Relaxed structures: P-4m2 InGaSb2(100) [zincblende (110)] on Ia-3 Pr2O3(110)

6 cells of InGaSb2(100) on 2 of Pr2O3(110), with [021] along [001]; the film is strained by +3.0% and +1.4% in the plane and −1.1% along its normal. The learned potential PET-MAD placed the film on the substrate, for up to three pairs of terminations. DFT then relaxed up to 6 Å on each side of the interface, with the rest of the substrate held and the rest of the film rigid, and the same atoms of each slab alone.

The interface (30 Ga, 30 In, 120 O, 80 Pr and 60 Sb atoms), relaxed in r2SCAN+rVV10:
320
Lattice="6.4756 9.1578 0 -12.9511 9.1578 0 0 0 56" pbc="T T F"
Pr 1.831 5.555 7.39
Pr -1.407 14.713 7.39
O -3.912 8.458 7.491
O 5.801 8.458 7.491
O -7.443 10.045 7.467
O 2.271 10.045 7.467
O -5.553 5.484 7.566
Pr -1.797 7.779 7.615
Pr -8.306 12.313 7.625
Pr 1.408 12.313 7.625
O -8.791 14.642 7.566
Pr -5.035 16.937 7.615
O -0.451 5.91 7.686
O -3.688 15.068 7.686
O 2.131 3.393 7.791
Pr -5.161 10.419 7.81
Pr 4.552 10.419 7.81
O -1.107 12.551 7.791
O -2.844 3.48 7.897
O -6.082 12.637 7.897
Pr -5.01 6.978 9.218
Pr 4.704 6.978 9.218
O -10.531 9.1 9.163
O -0.818 9.1 9.163
O -7.52 6.778 9.309
O 2.193 6.778 9.309
O -0.578 2.376 9.458
Pr -1.568 4.563 9.453
O -2.627 6.776 9.541
Pr -8.118 9.155 9.521
Pr 1.596 9.155 9.521
O -3.816 11.533 9.458
Pr -4.806 13.721 9.453
O -5.865 15.933 9.541
O -5.731 9.26 9.794
O 3.983 9.26 9.794
Pr -11.202 11.351 9.775
Pr -1.489 11.351 9.775
O -8.711 11.514 9.77
O 1.002 11.514 9.77
O -2.682 3.436 11.388
O -5.403 5.918 11.38
Pr -1.449 7.882 11.35
O -5.92 12.594 11.388
O -8.641 15.076 11.38
Pr -4.687 17.04 11.35
Pr -1.466 1.405 11.548
O -0.545 5.603 11.49
Pr -4.703 10.563 11.548
O -3.783 14.761 11.49
O 2.204 3.648 11.639
Pr -7.908 5.985 11.56
Pr 1.805 5.985 11.56
O -1.033 12.806 11.639
O -8.848 8.288 11.698
O 0.865 8.288 11.698
O -12.084 10.046 11.707
O -2.37 10.046 11.707
Pr -5.024 3.571 11.769
Pr -8.262 12.729 11.769
Pr -1.813 4.716 13.329
O -2.462 7.107 13.349
O -5.59 9.149 13.251
O 4.124 9.149 13.251
Pr -5.051 13.874 13.329
O -5.7 16.265 13.349
O -8.938 11.14 13.468
O 0.775 11.14 13.468
Pr 1.619 2.289 13.566
Pr -4.857 6.868 13.566
Pr 4.857 6.868 13.566
Pr -1.619 11.447 13.566
O -0.775 2.597 13.664
O -4.013 11.755 13.664
O -7.251 6.63 13.784
O 2.462 6.63 13.784
Pr -7.9 9.021 13.804
Pr 1.813 9.021 13.804
O -4.124 4.588 13.882
O -7.361 13.746 13.882
Pr -1.425 1.008 15.312
Pr -4.663 10.165 15.312
O 2.352 3.703 15.383
O -0.886 5.446 15.399
O -0.886 12.861 15.383
O -4.124 14.604 15.399
Pr -1.813 7.739 15.549
O -11.905 10.091 15.481
O -2.192 10.091 15.481
Pr -8.289 12.318 15.549
Pr 1.425 12.318 15.549
Pr -5.051 16.896 15.549
O -9.183 8.165 15.617
O 0.531 8.165 15.617
O -4.284 7.848 15.699
O 5.43 7.849 15.699
O -7.006 10.32 15.715
O 2.707 10.32 15.715
Pr -8.289 5.861 15.787
Pr 1.425 5.861 15.787
O -4.013 4.51 17.216
O -7.251 13.668 17.216
O -1.046 2.242 17.314
Pr 1.425 2.427 17.294
O -4.284 11.4 17.314
Pr -1.813 11.585 17.294
O -7.006 7.003 17.434
O 2.707 7.003 17.434
Pr -1.619 4.579 17.532
Pr -8.094 9.158 17.532
Pr 1.619 9.158 17.532
Pr -4.857 13.737 17.532
O -9.183 11.312 17.63
O 0.531 11.312 17.63
O -2.192 6.916 17.749
O -5.43 16.074 17.749
O 0.775 4.648 17.847
Pr -4.663 6.731 17.77
O -2.463 13.806 17.847
Pr -7.9 15.889 17.77
Pr -4.663 3.297 19.277
O -9.183 7.996 19.349
O 0.531 7.996 19.349
Pr -7.9 12.455 19.277
O -7.006 10.15 19.447
O 2.707 10.15 19.447
O -11.905 10.467 19.365
O -2.192 10.467 19.365
Pr -1.425 1.419 19.515
Pr -7.9 5.998 19.515
Pr 1.813 5.998 19.515
Pr -4.663 10.577 19.515
O -4.284 8.225 19.582
O 5.43 8.225 19.582
O -2.352 3.712 19.664
O -5.59 5.455 19.68
O -5.59 12.87 19.664
O -8.828 14.613 19.68
Pr -11.526 8.15 19.752
Pr -1.813 8.15 19.752
O 0.873 4.564 21.171
O -2.354 13.707 21.199
Pr -8.319 9.299 21.262
Pr 1.42 9.289 21.294
O -8.95 11.681 21.278
O 0.802 11.735 21.301
O -2.469 6.549 21.401
O -5.694 15.699 21.423
Pr -4.867 6.891 21.492
Pr -11.343 11.41 21.52
Pr -1.644 11.418 21.503
Pr -8.082 16.038 21.488
O -7.263 7.178 21.591
O 2.466 7.209 21.591
O -0.806 2.043 21.732
Pr -1.405 4.422 21.718
O -4.007 11.191 21.73
Pr -4.656 13.581 21.738
O -10.625 9.126 21.794
O -0.888 9.171 21.753
Pr -7.862 5.617 23.28
Pr 1.843 5.609 23.252
O -4.187 8.273 23.348
O -7.397 10.041 23.339
O -5.428 5.523 23.387
O 5.575 8.282 23.36
Pr 1.455 12.372 23.384
O -8.676 14.686 23.36
Pr -1.853 7.716 23.515
O 2.236 10.114 23.473
Pr -8.283 12.352 23.511
O 2.216 3.287 23.614
O -2.694 3.624 23.638
O -0.526 5.719 23.646
O -5.898 12.759 23.64
Pr -5.079 16.852 23.576
O -0.905 12.398 23.719
O -3.761 14.823 23.709
Pr -5.055 10.424 23.816
Pr -1.772 1.323 23.892
O -0.678 9.239 24.804
O -10.514 9.29 24.868
O -7.519 6.946 25.098
O 2.215 6.866 25.164
Pr -5.084 7.082 25.227
Pr 4.645 7.06 25.162
O -3.659 11.593 25.243
O -0.405 2.612 25.299
O -2.817 6.579 25.348
Pr -1.567 4.678 25.352
Pr -8.111 9.19 25.351
Pr -4.78 13.716 25.392
Pr 1.637 9.052 25.5
Pr -1.449 11.167 25.544
O -6.067 15.601 25.489
O 3.927 9.208 25.639
Pr -11.064 11.312 25.587
O -8.738 11.534 25.624
O -5.782 9.218 25.738
O 0.706 11.054 26.728
Sb -6.373 10.973 28.012
Sb -4.206 4.864 28.156
Sb 0.141 6.333 28.192
Ga 0.589 11.878 28.347
Sb 4.393 7.841 28.437
Sb -10.688 9.343 28.373
Sb -2.178 12.688 28.355
Ga -3.877 10.689 28.936
Ga -1.685 4.519 29.038
Ga -8.088 9.134 29.055
Ga -5.992 16.622 29.101
Ga 2.634 5.96 29.152
In -4.704 6.362 30.534
In -0.444 7.918 30.546
In -6.9 12.357 30.491
Sb 1.058 10.335 30.565
Sb -3.169 8.761 30.657
In 3.743 9.48 30.658
In -11.262 10.918 30.676
In -2.586 14.061 30.738
Sb -1.037 2.615 30.751
Sb -7.425 7.228 30.755
Sb -9.614 13.213 30.81
Sb -5.33 14.741 30.809
Sb -4.205 4.742 32.832
Sb 0.11 6.285 32.829
Ga -1.555 4.122 32.922
Ga 2.759 5.631 32.92
Sb 4.41 7.803 32.86
Ga -7.995 8.703 32.931
Sb -10.675 9.275 32.896
Ga -3.696 10.19 32.889
Sb -6.341 10.855 32.854
Ga 0.63 11.699 32.851
Sb -2.012 12.344 32.897
Ga -5.9 16.3 32.921
Sb -1.032 2.634 35.084
In -4.785 6.386 35.087
Sb -7.508 7.213 35.084
In -0.468 7.912 35.087
Sb -3.191 8.739 35.084
In 3.849 9.439 35.087
Sb 1.126 10.265 35.084
In -11.261 10.965 35.087
In -6.944 12.491 35.087
Sb -9.666 13.318 35.084
In -2.627 14.018 35.087
Sb -5.349 14.844 35.084
Ga -1.545 4.088 37.282
Sb -4.196 4.717 37.283
Ga 2.772 5.614 37.282
Sb 0.121 6.243 37.283
Sb 4.438 7.769 37.283
Ga -8.021 8.667 37.282
Sb -10.672 9.296 37.283
Ga -3.704 10.193 37.282
Sb -6.355 10.822 37.283
Ga 0.613 11.719 37.282
Sb -2.038 12.348 37.283
Ga -5.862 16.298 37.282
Sb -1.032 2.634 39.479
In -4.785 6.386 39.481
Sb -7.508 7.213 39.479
In -0.468 7.912 39.481
Sb -3.191 8.739 39.479
In 3.849 9.439 39.481
Sb 1.126 10.265 39.479
In -11.261 10.965 39.481
In -6.944 12.491 39.481
Sb -9.666 13.318 39.479
In -2.627 14.018 39.481
Sb -5.349 14.844 39.479
Ga -1.545 4.088 41.677
Sb -4.196 4.717 41.678
Ga 2.772 5.614 41.677
Sb 0.121 6.243 41.678
Sb 4.438 7.769 41.678
Ga -8.021 8.667 41.677
Sb -10.672 9.296 41.678
Ga -3.704 10.193 41.677
Sb -6.355 10.822 41.678
Ga 0.613 11.719 41.677
Sb -2.038 12.348 41.678
Ga -5.862 16.298 41.677
Sb -1.032 2.634 43.874
In -4.785 6.386 43.876
Sb -7.508 7.213 43.874
In -0.468 7.912 43.876
Sb -3.191 8.739 43.874
In 3.849 9.439 43.876
Sb 1.126 10.265 43.874
In -11.261 10.965 43.876
In -6.944 12.491 43.876
Sb -9.666 13.318 43.874
In -2.627 14.018 43.876
Sb -5.349 14.844 43.874
Ga -1.53 4.049 46.117
Sb -4.178 4.673 46.08
Ga 2.787 5.575 46.117
Sb 0.139 6.199 46.08
Sb 4.456 7.725 46.08
Ga -8.005 8.628 46.117
Sb -10.654 9.252 46.08
Ga -3.688 10.154 46.117
Sb -6.337 10.778 46.08
Ga 0.629 11.68 46.117
Sb -2.02 12.304 46.08
Ga -5.847 16.259 46.117
In 1.543 2.235 47.712
In -4.932 6.814 47.712
In -0.615 8.34 47.712
In 3.702 9.866 47.712
In -7.091 12.919 47.712
In -2.774 14.445 47.712
Sb -1.089 2.817 48.45
Sb -7.565 7.396 48.45
Sb -3.248 8.922 48.45
Sb 1.069 10.448 48.45
Sb -9.723 13.501 48.45
Sb -5.406 15.027 48.45

The strained slab of P-4m2 InGaSb2(100) [zincblende (110)] alone (30 Ga, 30 In and 60 Sb atoms), relaxed in r2SCAN+rVV10:
120
Lattice="6.4756 9.1578 0 -12.9511 9.1578 0 0 0 33.6" pbc="T T F"
Sb -4.28 4.856 6.675
Sb 0.036 6.383 6.675
Sb 4.354 7.909 6.675
Sb -10.756 9.435 6.674
Sb -6.439 10.961 6.674
Sb -2.122 12.488 6.675
Ga -1.736 4.525 7.52
Ga 2.581 6.052 7.521
Ga -8.212 9.104 7.52
Ga -3.895 10.63 7.521
Ga 0.422 12.157 7.521
Ga -6.053 16.736 7.521
In -4.808 6.356 9.044
In -0.491 7.883 9.045
In 3.827 9.409 9.044
In -11.283 10.935 9.044
In -6.966 12.462 9.044
In -2.65 13.988 9.045
Sb -1.054 2.608 9.219
Sb -7.53 7.188 9.219
Sb -3.213 8.714 9.22
Sb 1.105 10.24 9.22
Sb -9.688 13.292 9.22
Sb -5.372 14.819 9.22
Sb -4.237 4.745 11.326
Sb 0.079 6.271 11.326
Sb 4.396 7.797 11.326
Sb -10.713 9.324 11.326
Sb -6.396 10.85 11.326
Sb -2.079 12.376 11.326
Ga -1.585 4.106 11.391
Ga 2.732 5.632 11.391
Ga -8.061 8.685 11.391
Ga -3.744 10.211 11.391
Ga 0.574 11.738 11.391
Ga -5.902 16.317 11.391
Sb -1.066 2.635 13.558
In -4.819 6.387 13.56
Sb -7.542 7.214 13.558
In -0.502 7.913 13.56
Sb -3.225 8.74 13.558
In 3.815 9.44 13.56
Sb 1.093 10.266 13.558
In -11.294 10.966 13.56
In -6.977 12.492 13.56
Sb -9.7 13.319 13.558
In -2.66 14.019 13.56
Sb -5.383 14.845 13.558
Ga -1.579 4.089 15.756
Sb -4.23 4.718 15.757
Ga 2.738 5.615 15.756
Sb 0.087 6.244 15.757
Sb 4.404 7.771 15.757
Ga -8.055 8.668 15.756
Sb -10.705 9.297 15.757
Ga -3.738 10.194 15.756
Sb -6.388 10.823 15.757
Ga 0.579 11.72 15.756
Sb -2.071 12.35 15.757
Ga -5.896 16.299 15.756
Sb -1.066 2.635 17.953
In -4.819 6.387 17.955
Sb -7.542 7.214 17.953
In -0.502 7.913 17.955
Sb -3.225 8.74 17.953
In 3.815 9.44 17.955
Sb 1.093 10.266 17.953
In -11.294 10.966 17.955
In -6.977 12.492 17.955
Sb -9.7 13.319 17.953
In -2.66 14.019 17.955
Sb -5.383 14.845 17.953
Ga -1.579 4.089 20.151
Sb -4.23 4.718 20.152
Ga 2.738 5.615 20.151
Sb 0.087 6.244 20.152
Sb 4.404 7.771 20.152
Ga -8.055 8.668 20.151
Sb -10.705 9.297 20.152
Ga -3.738 10.194 20.151
Sb -6.388 10.823 20.152
Ga 0.579 11.72 20.151
Sb -2.071 12.35 20.152
Ga -5.896 16.299 20.151
Sb -1.066 2.635 22.348
Sb -7.542 7.214 22.348
Sb -3.225 8.74 22.348
Sb 1.093 10.266 22.348
Sb -9.7 13.319 22.348
Sb -5.383 14.845 22.348
In -4.819 6.387 22.35
In -0.502 7.913 22.35
In 3.815 9.44 22.35
In -11.294 10.966 22.35
In -6.977 12.492 22.35
In -2.66 14.019 22.35
Ga -1.563 4.05 24.59
Sb -4.212 4.674 24.554
Ga 2.754 5.576 24.59
Sb 0.105 6.2 24.554
Sb 4.422 7.726 24.554
Ga -8.039 8.629 24.59
Sb -10.688 9.253 24.554
Ga -3.722 10.155 24.59
Sb -6.37 10.779 24.554
Ga 0.595 11.681 24.59
Sb -2.053 12.305 24.554
Ga -5.88 16.26 24.59
In 1.51 2.236 26.186
In -4.966 6.815 26.186
In -0.649 8.341 26.186
In 3.668 9.867 26.186
In -7.125 12.92 26.186
In -2.807 14.446 26.186
Sb -1.123 2.818 26.923
Sb -7.598 7.397 26.923
Sb -3.281 8.923 26.923
Sb 1.036 10.45 26.923
Sb -9.757 13.502 26.923
Sb -5.44 15.028 26.923
